Relaxed structures from a DFT study of these cases:
- an O vacancy near the interface of amorphous HfO2 on amorphous InGaZn4O7
- an O vacancy with added N near the interface of amorphous HfO2 on amorphous InGaZn4O7

They can include metastable forms and reference structures, such as a clean host or a free molecule. Learned potentials proposed many of the starting structures, and made any amorphous part.

A periodic cell (Ga11Hf40In11NO156Zn44, charge +2, net moment 1 μB), relaxed in r2SCAN:
263
Lattice="11 0 0 0 11 0 0 0 26.5684" pbc="T T T"
Zn 9.829 0.859 0.087
O 4.551 8.561 0.054
O 9.967 9.805 0.074
O 0.005 7.102 0.465
O 3.035 6.417 0.586
In 1.348 2.501 0.85
O 6.849 8.997 0.978
Zn 7.396 7.108 1.083
O 2.095 9.92 1.051
O 6.187 5.571 1.239
Zn 3.024 8.307 1.412
N 9.687 9.578 1.393
Zn 5.734 1.888 1.46
O 1.345 4.475 1.472
O 5.262 10.99 1.558
O 10.498 1.762 1.767
In 7.826 10.623 1.89
Zn 4.405 5.839 1.988
Zn 3.336 0.031 2.096
Zn 10.173 7.811 2.197
O 5.116 3.439 2.437
O 7.527 1.587 2.527
O 2.448 1.76 2.48
Zn 5.572 9.019 2.568
O 8.771 4.212 2.67
Zn 6.789 4.4 2.703
Ga 9.124 2.456 2.811
O 8.384 7.248 2.794
O 4.245 7.714 2.852
Zn 1.382 5.183 3.233
O 3.35 5.412 3.633
O 0.048 6.525 3.627
Zn 0.836 1.82 3.676
In 3.581 3.19 3.744
O 6.936 9.9 3.722
O 3.908 10.552 3.951
O 10.191 9.142 4.069
In 8.935 5.73 4.154
Zn 5.676 0.25 4.391
O 1.587 3.511 4.413
O 9.931 1.87 4.452
O 2.146 8.34 4.533
O 6.968 4.894 4.612
Ga 3.562 7.024 4.608
Zn 8.222 8.719 4.575
Zn 10.12 10.931 4.744
Ga 0.37 7.924 4.812
O 4.942 2.083 4.982
O 1.217 0.303 5.084
Ga 2.675 10.023 5.148
Zn 6.294 3.366 5.484
O 8.207 7.174 5.719
O 4.986 7.389 5.709
O 9.993 4.952 5.848
Zn 0.989 4.679 5.928
Zn 9.519 3.059 6.104
Zn 6.452 6.148 6.12
O 8.839 10.401 6.117
O 2.321 6.08 6.264
O 5.935 10.875 6.388
Ga 1.141 1.344 6.643
O 0.065 7.899 6.62
O 7.722 2.422 6.693
Zn 5.313 8.996 6.734
Zn 4.622 1.345 6.758
Ga 7.627 0.513 6.927
O 0.399 2.983 6.929
O 5.301 4.498 6.883
O 3.243 9.5 6.858
In 9.428 6.548 7.348
O 2.813 1.143 7.388
Zn 10.155 9.559 7.362
Zn 3.659 5.291 7.469
Zn 1.947 7.643 7.577
O 0.076 0.284 7.716
O 7.595 5.506 7.977
O 6.321 8.341 8.323
In 6.545 3.657 8.422
O 5.201 2.024 8.5
Ga 2.644 10.457 8.453
O 7.68 0.283 8.74
Zn 0.615 3.862 8.732
O 10.647 5.538 8.746
O 9.359 8.382 8.745
O 3.462 6.891 8.839
O 2.575 4.141 8.872
O 1.453 9.081 8.86
Zn 3.288 2.357 9.212
Zn 4.616 8.349 9.419
Ga 0.234 0.908 9.457
Zn 5.755 0.534 9.583
In 6.726 6.45 9.609
O 4.201 10.252 9.553
O 2.042 0.77 9.824
In 7.677 9.345 9.788
O 10.712 2.582 9.881
O 5.327 4.89 10.013
In 10.894 8.911 10.283
Zn 8.269 1.37 10.418
O 7.363 3.126 10.402
In 3.274 5.486 10.428
O 10.094 10.858 10.386
Ga 10.268 5.883 10.486
O 6.053 8 10.836
O 8.415 6.106 10.892
O 4.038 2.121 11.049
O 0.53 7.098 11.06
O 6.907 10.996 11.088
Zn 5.572 3.352 11.347
In 3.372 0.01 11.493
O 8.906 8.853 11.497
Zn 8.405 4.258 11.658
Zn 10.808 2.623 11.846
O 10.417 4.544 11.768
O 1.631 9.82 11.905
O 2.274 4.592 12.084
O 3.72 6.887 12.074
Zn 2.086 7.967 12.079
Zn 9.351 10.624 12.224
O 9.098 1.617 12.277
Zn 2.76 2.674 12.472
Zn 8.258 7.371 12.546
Ga 5.169 7.969 12.534
O 4.71 9.75 12.549
Zn 6.37 10.782 12.934
O 5.158 4.028 13.128
Zn 0.589 5.516 13.057
O 1.013 1.813 13.155
O 3.752 0.971 13.459
Zn 3.539 5.192 13.526
O 6.491 7.038 13.45
O 8.189 4.124 13.593
Zn 1.045 10.827 13.554
O 1.388 7.244 13.723
O 6.564 1.616 13.763
Ga 8.285 2.286 13.844
O 10.214 10.025 13.848
O 9.551 6.691 13.853
Zn 6.464 5.066 14.061
Zn 10.718 8.171 14.287
O 7.162 9.61 14.287
O 3.01 3.249 14.448
Zn 4.067 10.352 14.64
Hf 4.86 2.263 14.672
O 0.013 4.36 14.675
O 4.488 8.372 14.766
O 2.094 9.992 15.004
Hf 1.181 2.803 15.084
O 9.319 1.524 15.153
Hf 9.309 5.306 15.333
O 3.167 5.913 15.307
Hf 2.549 7.842 15.369
Hf 8.748 10.364 15.361
Hf 6.5 7.885 15.528
O 7.307 5.948 15.64
O 5.273 3.867 15.924
O 4.798 0.756 16.056
O 0.629 7.932 16.106
O 8.472 8.38 16.102
O 8.28 3.795 16.244
O 0.857 1.285 16.28
O 7.571 0.471 16.581
O 10.282 10.041 16.586
O 1.999 3.523 16.852
Hf 3.565 4.795 16.954
O 5.334 6.546 16.989
Hf 1.315 10.374 16.995
O 9.835 6.046 17.137
O 5.878 9.092 17.058
Hf 8.825 2.076 17.194
O 2.865 8.788 17.206
Hf 6.688 4.71 17.376
Hf 10.098 8.063 17.405
Hf 5.87 0.06 17.697
O 10.331 3.511 18.048
Hf 4.442 7.923 18.203
O 7.307 2.826 18.304
O 3.011 6.197 18.287
O 2.08 0.57 18.403
O 10.162 1.024 18.353
Hf 1.026 2.271 18.377
O 4.944 4.237 18.423
O 0.329 9.381 18.633
O 7.73 5.825 18.771
O 8.778 8.647 18.897
O 7.492 0.205 19.048
O 4.669 9.877 19.002
O 5.154 1.461 19.229
Hf 9.637 5.091 19.156
O 2.326 3.712 19.331
O 0.38 6.823 19.342
Hf 9.395 10.581 19.552
O 5.679 7.401 19.79
Hf 4.24 3.206 20.006
Hf 1.92 5.619 20.03
Hf 7.704 7.614 20.226
Hf 7.226 1.941 20.287
Hf 1.158 8.722 20.321
O 8.668 3.613 20.354
O 0.632 2.011 20.468
O 2.873 7.554 20.501
Hf 4.387 10.924 20.631
O 10.973 4.637 20.723
O 8.989 1.064 20.875
O 9.086 6.409 20.912
O 10.973 10.345 21.021
O 5.938 3.385 21.081
O 2.457 10.179 21.077
O 3.412 1.664 21.179
O 3.658 4.989 21.171
O 8.421 9.485 21.284
O 6.186 0.486 21.462
Hf 10.026 2.697 21.508
Hf 4.749 7.335 21.626
Hf 1.636 0.883 21.827
O 4.821 9.377 21.92
O 0.204 8.03 22.02
O 6.8 7.923 22.119
O 1.472 5.856 22.287
Hf 10.297 5.795 22.398
O 5.816 5.852 22.588
O 7.879 2.492 22.672
Hf 9.92 9.91 22.738
Hf 6.698 9.965 22.685
O 10.86 1.133 22.93
O 1.899 3.055 22.941
Hf 6.579 4.051 22.925
Hf 3.032 4.616 23.084
O 10.392 3.858 23.181
O 3.607 7.223 23.311
O 8.378 5.452 23.398
Hf 1.558 7.578 23.52
O 4.692 3.443 23.614
O 8.364 10.869 23.587
O 8.965 8.246 23.689
O 2.332 0.634 23.857
Hf 7.196 7.043 24.034
O 5.825 0.539 24.269
O 0.287 9.405 24.287
Hf 0.606 2.401 24.449
O 0.024 6.573 24.413
O 6.24 8.882 24.5
Hf 7.671 1.512 24.578
Hf 4.051 1.822 24.811
O 2.486 5.637 24.792
O 7.266 3.583 24.942
Zn 9.207 4.132 24.864
O 9.542 2.031 25.133
O 5.708 6.07 25.161
O 2.336 8.377 25.205
Hf 4.017 7.092 25.434
Hf 9.956 8.019 25.477
O 2.431 2.805 25.585
Hf 1.95 10.348 25.598
O 0.048 4.03 25.73
O 3.831 0.056 25.861
O 8.285 7.022 25.87
O 0.733 0.934 26.033
Hf 5.727 10.15 26.105
Zn 5.983 4.377 26.234
O 5.191 2.561 26.273
O 7.534 0.423 26.384
Hf 1.158 5.597 26.399

A periodic cell (Ga11Hf40In11NO156Zn44, charge +1), relaxed in r2SCAN:
263
Lattice="11 0 0 0 11 0 0 0 26.5684" pbc="T T T"
O 4.525 8.549 0.115
O 10.944 6.931 0.444
O 3.059 6.418 0.583
In 1.45 2.566 0.854
Zn 7.345 7.062 1.032
O 6.891 8.972 0.976
O 2.03 10.011 1.174
O 6.162 5.515 1.258
Zn 2.964 8.348 1.37
Zn 0.153 10.705 1.387
Zn 5.979 1.756 1.452
O 1.376 4.52 1.461
O 5.231 10.937 1.564
In 8.107 10.433 1.823
Zn 4.441 5.992 1.967
Zn 10.102 7.59 2.016
Zn 3.382 0.11 2.106
O 10.854 1.659 2.102
O 7.777 1.41 2.427
O 2.619 1.874 2.468
O 5.383 3.237 2.543
Zn 5.59 9.101 2.53
N 10.028 9.518 2.474
O 8.861 4.131 2.719
Zn 6.902 4.383 2.688
O 8.372 7.081 2.694
Ga 9.266 2.379 2.831
O 4.224 7.816 2.854
Zn 1.45 5.222 3.212
O 3.434 5.46 3.609
O 0.072 6.572 3.603
Zn 0.976 1.91 3.73
In 3.72 3.251 3.707
O 6.951 9.944 3.717
O 10.108 9.388 4.008
O 3.907 10.648 4.001
In 8.949 5.742 4.156
Zn 5.703 0.292 4.384
O 1.702 3.589 4.439
O 2.125 8.432 4.5
O 9.915 1.995 4.603
O 7.003 4.923 4.631
Ga 3.577 7.102 4.58
Ga 0.348 8.014 4.701
Zn 10.091 0.129 4.937
Zn 8.056 8.915 4.859
O 4.981 2.111 5.037
O 1.211 0.369 5.113
Ga 2.675 10.092 5.166
Zn 6.32 3.402 5.492
O 8.195 7.243 5.709
O 4.991 7.446 5.707
Zn 1.014 4.761 5.911
O 10.01 5.053 5.872
Zn 6.445 6.179 6.111
Zn 9.512 3.171 6.167
O 2.336 6.18 6.245
O 8.804 10.396 6.184
O 5.945 10.896 6.409
O 0.007 8.028 6.492
Ga 1.152 1.455 6.653
Zn 4.626 1.368 6.776
O 7.72 2.476 6.765
Zn 5.296 9.034 6.765
O 0.445 3.104 6.937
O 5.295 4.559 6.891
O 3.227 9.525 6.874
Ga 7.608 0.567 6.987
In 9.421 6.64 7.348
O 2.808 1.173 7.401
Zn 3.655 5.367 7.475
Zn 1.957 7.738 7.518
Zn 10.252 9.623 7.455
O 10.984 0.444 7.673
O 7.594 5.563 7.981
O 6.314 8.39 8.347
In 6.533 3.704 8.43
O 5.191 2.06 8.511
Ga 2.62 10.508 8.464
Zn 0.623 3.954 8.741
O 10.667 5.639 8.729
O 1.318 9.191 8.74
O 7.655 0.323 8.785
O 3.43 6.97 8.846
O 9.375 8.427 8.764
O 2.587 4.199 8.879
Zn 3.278 2.406 9.22
Ga 0.19 0.987 9.439
Zn 4.616 8.392 9.464
In 6.721 6.5 9.619
O 4.144 10.28 9.588
Zn 5.691 0.596 9.657
O 1.995 0.815 9.823
O 10.662 2.663 9.829
In 7.68 9.389 9.813
O 5.316 4.94 10.027
O 7.337 3.165 10.411
In 3.262 5.557 10.442
In 10.929 8.986 10.351
O 10.075 10.918 10.379
Zn 8.218 1.395 10.454
Ga 10.268 5.963 10.472
O 8.418 6.163 10.883
O 6.035 8.037 10.864
O 4.056 2.112 11.033
O 6.857 0.017 11.112
O 0.549 7.145 11.059
Zn 5.548 3.392 11.36
In 3.299 0.009 11.534
O 8.92 8.91 11.511
Zn 8.402 4.306 11.631
O 10.403 4.593 11.722
Zn 10.758 2.667 11.788
O 1.56 9.807 11.903
O 2.273 4.61 12.062
O 3.706 6.909 12.096
Zn 2.065 7.977 12.179
O 9.067 1.633 12.287
Zn 9.406 10.67 12.258
Zn 2.731 2.688 12.399
Zn 8.282 7.423 12.555
Ga 5.156 7.969 12.592
O 4.68 9.755 12.586
O 1.004 1.829 12.976
Zn 6.356 10.787 12.96
Zn 0.57 5.464 13.062
O 5.127 4.026 13.158
O 6.537 7.038 13.421
O 3.689 0.955 13.458
O 8.165 4.121 13.552
Zn 3.478 5.141 13.592
Zn 1.036 10.883 13.704
O 6.527 1.628 13.783
O 1.392 7.128 13.772
Ga 8.253 2.29 13.864
O 9.55 6.682 13.855
O 10.206 9.99 13.879
Zn 6.459 5.097 13.977
Zn 10.746 8.136 14.31
O 7.143 9.597 14.292
O 2.944 3.225 14.387
O 10.935 4.274 14.614
Zn 4.075 10.279 14.608
Hf 4.796 2.238 14.677
O 4.519 8.225 14.723
O 2.183 9.741 14.878
Hf 1.132 2.701 14.986
O 9.309 1.522 15.161
Hf 9.271 5.26 15.294
O 3.118 5.766 15.418
Hf 2.59 7.721 15.416
Hf 8.731 10.323 15.377
Hf 6.499 7.843 15.55
O 0.974 0.875 15.643
O 7.257 5.895 15.602
O 4.763 0.686 16.022
O 5.119 3.771 16.016
O 0.648 7.973 16.129
O 8.464 8.338 16.101
O 8.201 3.757 16.206
O 7.53 0.463 16.549
O 10.228 10.002 16.645
O 1.87 3.288 16.804
Hf 1.302 10.259 16.86
O 5.385 6.563 17.024
Hf 3.415 4.619 17.08
O 9.818 6.007 17.07
O 5.865 9.087 17.054
Hf 8.746 2.072 17.194
O 2.897 8.747 17.194
Hf 6.627 4.713 17.366
Hf 10.11 7.998 17.441
Hf 5.838 0.048 17.678
O 10.287 3.502 18.008
O 1.946 0.623 18.158
Hf 4.452 7.892 18.228
O 10.16 1.032 18.288
O 7.25 2.828 18.305
O 2.997 6.189 18.293
Hf 0.928 2.278 18.497
O 4.915 4.259 18.475
O 0.359 9.34 18.62
O 7.725 5.796 18.728
O 8.783 8.628 18.902
O 7.497 0.218 19.013
O 4.64 9.874 18.994
Hf 9.624 5.093 19.136
O 5.129 1.449 19.223
O 2.346 3.759 19.207
O 0.31 6.739 19.213
Hf 9.392 10.572 19.508
O 5.683 7.407 19.834
Hf 4.242 3.203 20.045
Hf 1.879 5.62 20.056
Hf 7.229 1.938 20.292
O 8.686 3.583 20.315
Hf 7.705 7.642 20.279
Hf 1.165 8.743 20.322
O 0.609 2.01 20.5
O 2.856 7.519 20.531
Hf 4.386 10.935 20.624
O 10.981 4.646 20.713
O 8.994 1.039 20.854
O 9.036 6.368 20.913
O 2.448 10.195 21.043
O 10.961 10.335 20.986
O 5.943 3.383 21.085
O 3.365 1.659 21.162
O 3.599 4.884 21.212
O 8.399 9.485 21.258
O 6.177 0.51 21.47
Hf 9.967 2.705 21.573
Hf 4.755 7.328 21.675
Hf 1.598 0.869 21.886
O 0.192 7.887 21.891
O 4.84 9.39 21.878
O 6.799 7.924 22.179
O 1.514 5.819 22.298
Hf 10.308 5.824 22.4
O 7.923 2.537 22.648
O 5.755 5.829 22.64
Hf 6.638 10.005 22.749
Hf 9.877 9.955 22.7
O 10.786 1.102 22.934
O 1.77 2.941 22.893
Hf 6.559 4.01 22.967
Hf 2.947 4.442 23.112
O 10.38 3.905 23.178
O 8.357 5.466 23.434
O 3.643 7.516 23.371
Hf 1.601 7.603 23.473
O 4.663 3.346 23.601
O 8.332 10.889 23.59
O 9.009 8.302 23.699
O 2.24 0.634 23.896
O 0.569 9.446 23.853
Hf 7.214 7.054 24.089
O 5.798 0.506 24.276
O 0.065 6.58 24.369
Hf 0.535 2.326 24.536
O 6.183 8.862 24.532
Hf 7.76 1.46 24.745
O 2.587 5.65 24.724
Zn 9.201 4.106 24.846
Hf 4.047 1.75 24.881
O 7.219 3.537 24.964
O 9.559 2.079 25.12
O 5.722 6.079 25.22
Hf 4.032 7.135 25.415
O 2.147 8.252 25.369
O 2.464 2.901 25.503
Hf 10.032 8.024 25.468
Hf 1.725 10.297 25.503
O 0.086 4.04 25.718
O 3.724 10.96 25.836
O 8.309 7.093 25.885
Hf 5.669 10.157 26.119
O 0.822 1.007 26.17
O 5.17 2.486 26.345
Zn 5.926 4.322 26.253
Hf 1.22 5.592 26.326
O 10.632 9.688 26.308
O 7.403 0.351 26.42

A periodic cell (Ga11Hf40In11NO156Zn44, charge +3, net moment 2 μB), relaxed in r2SCAN:
263
Lattice="11 0 0 0 11 0 0 0 26.5684" pbc="T T T"
O 4.615 8.563 0.001
Zn 9.737 1.005 0.137
O 9.924 9.771 0.189
O 10.904 7.144 0.527
O 3.035 6.447 0.621
In 1.351 2.507 0.858
Zn 7.381 7.034 0.868
O 6.91 8.997 0.96
O 2.209 9.879 1.068
O 6.192 5.541 1.18
N 9.648 9.693 1.419
O 5.346 0.154 1.485
Zn 5.59 2.064 1.451
O 1.332 4.489 1.486
Zn 3.297 8.359 1.512
O 10.488 1.81 1.806
In 7.497 10.769 1.91
Zn 4.354 5.668 1.973
Zn 3.421 0.04 2.091
Zn 10.04 7.775 2.263
O 2.461 1.762 2.482
O 5.008 3.601 2.454
O 7.485 1.729 2.557
O 8.785 4.27 2.706
Zn 6.799 4.434 2.685
O 8.175 7.242 2.734
Zn 6.252 8.291 2.822
Ga 9.121 2.509 2.865
O 4.482 7.602 2.883
Zn 1.308 5.171 3.26
O 10.95 6.513 3.63
Zn 0.825 1.804 3.657
O 3.253 5.422 3.663
In 3.532 3.191 3.811
O 6.992 9.861 3.782
O 3.857 10.57 3.948
O 10.187 9.106 4.024
In 8.864 5.771 4.201
Zn 5.616 0.128 4.411
O 1.531 3.493 4.431
O 9.917 1.861 4.475
O 2.168 8.305 4.47
O 6.913 4.916 4.611
Ga 3.616 7.018 4.575
Zn 10.157 10.919 4.724
Ga 0.389 7.902 4.795
Zn 8.28 8.901 4.902
O 4.939 2.065 4.958
O 1.188 0.281 5.084
Ga 2.648 9.999 5.138
Zn 6.284 3.355 5.472
O 8.188 7.196 5.739
O 4.994 7.383 5.728
O 9.953 4.962 5.869
Zn 0.954 4.685 5.959
Zn 9.512 3.062 6.127
O 8.883 10.403 6.142
Zn 6.428 6.125 6.187
O 2.277 6.066 6.316
O 5.948 10.854 6.389
Ga 1.134 1.361 6.634
O 0.055 7.904 6.59
Zn 4.625 1.343 6.743
O 7.71 2.419 6.685
Zn 5.279 8.985 6.779
O 3.23 9.485 6.841
Ga 7.631 0.519 6.934
O 0.389 2.995 6.942
O 5.271 4.469 6.884
O 2.808 1.13 7.359
In 9.42 6.556 7.373
Zn 10.263 9.562 7.431
Zn 3.632 5.271 7.482
Zn 1.929 7.617 7.6
O 0.043 0.337 7.71
O 7.561 5.514 7.966
O 6.319 8.334 8.335
In 6.521 3.651 8.43
Ga 2.635 10.454 8.437
O 5.194 2.003 8.492
O 7.683 0.278 8.737
Zn 0.613 3.865 8.75
O 9.371 8.378 8.746
O 10.643 5.54 8.752
O 1.381 9.112 8.797
O 2.572 4.131 8.886
O 3.448 6.898 8.86
Zn 3.288 2.349 9.212
Ga 0.228 0.922 9.46
Zn 4.617 8.34 9.451
O 4.185 10.24 9.539
Zn 5.749 0.52 9.585
In 6.718 6.442 9.63
O 2.039 0.767 9.807
In 7.686 9.338 9.788
O 10.705 2.59 9.893
O 5.318 4.881 10.012
In 10.904 8.921 10.323
Zn 8.267 1.371 10.413
O 7.358 3.126 10.397
In 3.266 5.482 10.439
O 10.089 10.862 10.382
Ga 10.273 5.888 10.494
O 8.418 6.105 10.89
O 6.056 7.999 10.852
O 4.04 2.111 11.044
O 0.553 7.094 11.046
O 6.907 10.989 11.081
Zn 5.571 3.342 11.353
In 3.363 0.009 11.486
O 8.914 8.851 11.498
Zn 8.408 4.255 11.655
O 10.418 4.549 11.773
Zn 10.806 2.627 11.856
O 1.618 9.808 11.884
O 2.272 4.585 12.09
O 3.725 6.879 12.082
Zn 2.097 7.959 12.085
Zn 9.337 10.631 12.222
O 9.092 1.621 12.272
Zn 2.761 2.669 12.472
Zn 8.256 7.371 12.548
O 4.701 9.752 12.536
Ga 5.164 7.97 12.554
Zn 6.361 10.781 12.926
O 5.158 4.023 13.129
Zn 0.593 5.51 13.064
O 1.013 1.808 13.152
O 3.748 0.97 13.453
Zn 3.542 5.186 13.53
O 6.494 7.031 13.451
Zn 1.039 10.824 13.547
O 8.19 4.124 13.589
O 1.384 7.242 13.722
O 6.56 1.613 13.755
Ga 8.28 2.287 13.839
O 10.211 10.025 13.838
O 9.552 6.688 13.851
Zn 6.468 5.063 14.055
Zn 10.714 8.172 14.279
O 7.157 9.606 14.274
O 3.011 3.246 14.448
Zn 4.064 10.35 14.634
Hf 4.858 2.257 14.668
O 0.014 4.356 14.675
O 4.486 8.365 14.744
O 2.092 9.989 14.993
O 9.317 1.521 15.144
Hf 1.182 2.798 15.08
Hf 9.313 5.305 15.331
O 3.162 5.91 15.307
Hf 8.74 10.366 15.347
Hf 2.546 7.839 15.363
Hf 6.5 7.877 15.52
O 7.311 5.943 15.639
O 5.274 3.862 15.923
O 4.794 0.75 16.05
O 0.627 7.942 16.1
O 8.469 8.379 16.087
O 8.284 3.792 16.24
O 0.855 1.281 16.277
O 7.566 0.471 16.572
O 10.272 10.048 16.577
O 2.001 3.515 16.849
Hf 3.565 4.788 16.948
O 5.334 6.544 16.975
O 5.874 9.09 17.045
Hf 1.31 10.37 16.985
O 9.841 6.049 17.14
Hf 8.829 2.07 17.181
O 2.862 8.787 17.199
Hf 6.685 4.702 17.364
Hf 10.088 8.072 17.387
Hf 5.868 0.056 17.688
O 10.338 3.508 18.036
Hf 4.443 7.923 18.186
O 10.165 1.027 18.349
O 7.311 2.823 18.294
O 3.014 6.195 18.283
O 2.079 0.559 18.398
Hf 1.031 2.264 18.369
O 4.947 4.236 18.42
O 0.315 9.384 18.626
O 7.73 5.828 18.767
O 8.764 8.648 18.876
O 7.495 0.201 19.039
O 4.678 9.867 19.004
Hf 9.64 5.078 19.142
O 5.152 1.454 19.223
O 2.333 3.708 19.323
O 0.408 6.842 19.369
Hf 9.402 10.577 19.538
O 5.667 7.379 19.772
Hf 4.24 3.2 19.999
Hf 1.937 5.62 20.018
Hf 7.701 7.583 20.175
Hf 7.234 1.936 20.265
O 8.675 3.614 20.343
Hf 1.165 8.723 20.308
O 0.646 2.011 20.468
O 2.881 7.556 20.507
Hf 4.392 10.919 20.63
O 10.98 4.634 20.707
O 8.998 1.064 20.86
O 9.105 6.416 20.887
O 10.987 10.352 21.007
O 5.947 3.379 21.063
O 2.467 10.181 21.082
O 3.425 1.661 21.191
O 3.658 4.984 21.175
O 8.444 9.494 21.275
O 6.193 0.489 21.461
Hf 10.034 2.694 21.497
Hf 4.747 7.341 21.607
Hf 1.647 0.886 21.826
O 4.829 9.372 21.93
O 0.23 8.061 22.038
O 6.808 7.926 22.065
O 1.464 5.856 22.293
Hf 10.306 5.787 22.368
O 5.844 5.859 22.565
Hf 6.744 9.954 22.639
O 7.899 2.491 22.65
Hf 9.945 9.921 22.722
O 10.866 1.128 22.928
Hf 6.585 4.047 22.89
O 1.922 3.054 22.967
Hf 3.035 4.636 23.092
O 10.412 3.862 23.167
O 3.611 7.151 23.304
O 8.391 5.447 23.359
Hf 1.576 7.571 23.512
O 4.696 3.462 23.599
O 8.97 8.241 23.646
O 8.383 10.872 23.571
O 2.314 0.63 23.879
Hf 7.186 7.037 23.956
O 5.849 0.583 24.314
O 0.036 6.582 24.437
O 0.244 9.408 24.354
Hf 7.703 1.527 24.53
Hf 0.609 2.395 24.458
O 6.315 8.915 24.467
Hf 4.044 1.83 24.786
Zn 9.221 4.165 24.842
O 2.458 5.633 24.832
O 7.265 3.588 24.903
O 9.558 2.091 25.111
O 5.709 6.114 25.129
O 2.376 8.412 25.162
Hf 3.992 7.074 25.448
Hf 9.956 8.005 25.411
O 2.411 2.761 25.602
Hf 1.968 10.36 25.637
O 0.064 4.064 25.738
O 8.308 6.953 25.772
O 3.855 0.063 25.853
O 0.672 0.904 26.076
Hf 5.747 10.149 26.073
Zn 5.982 4.404 26.151
O 5.121 2.654 26.251
O 7.667 0.457 26.386
Hf 1.125 5.643 26.447
